Relaxed point defects in Sm2GaTe (R-3m)

Each is one defect in a periodic cell, named by the atoms that it adds and removes. Nearby atoms may have rearranged, and its site needn't be the most stable one. Unless it was free, the lattice is the bulk crystal's, which may come from another functional.

One Ga vacancy (Ga11Sm24Te12), relaxed in r2SCAN:
47
Lattice="-8.3809 2.4194 -7.6674 -2.0952 -8.4678 -7.6674 8.3809 4.8387 30.6695" pbc="T T T"
Sm -6.286 -6.055 -9.469
Sm -8.387 -2.417 -9.469
Ga -4.177 -4.862 -7.667
Ga -6.299 -1.186 -7.667
Sm -6.269 -3.619 -5.876
Te -2.088 -6.063 -3.874
Te -6.295 1.223 -3.874
Te -4.183 -2.415 -3.822
Sm -4.179 -4.859 -1.81
Sm -6.297 -1.19 -1.81
Sm -2.13 -1.23 -1.734
Ga -2.105 -3.645 0.007
Ga -4.209 -0.001 0.007
Sm -0.002 -2.435 1.742
Sm -2.11 1.216 1.742
Sm -4.198 -2.423 1.813
Te 0.005 -4.827 3.813
Te -2.084 -1.203 3.792
Te -4.177 2.418 3.813
Sm -2.082 -3.619 5.844
Sm -4.175 0.006 5.844
Sm 0.001 0 5.826
Ga -4.179 -2.413 7.664
Ga -0.023 -2.38 7.667
Ga -2.072 1.17 7.667
Ga 2.084 1.203 7.67
Sm -2.096 -1.21 9.509
Sm 2.08 -1.216 9.491
Sm -0.013 2.409 9.491
Te 2.082 -3.628 11.522
Te -0.011 -0.007 11.543
Te -2.101 3.617 11.522
Sm 2.102 1.214 13.521
Sm 0.015 -2.426 13.592
Sm -2.093 1.226 13.592
Ga 2.114 -1.209 15.327
Ga 0.01 2.435 15.327
Ga 4.19 2.419 15.335
Sm 0.035 0.02 17.068
Sm 4.202 -0.02 17.145
Sm 2.084 3.649 17.145
Te 4.199 -2.433 19.209
Te 2.088 1.206 19.157
Te -0.007 4.853 19.209
Sm 4.174 2.41 21.21
Sm 6.291 1.207 24.804
Sm 4.191 4.845 24.804
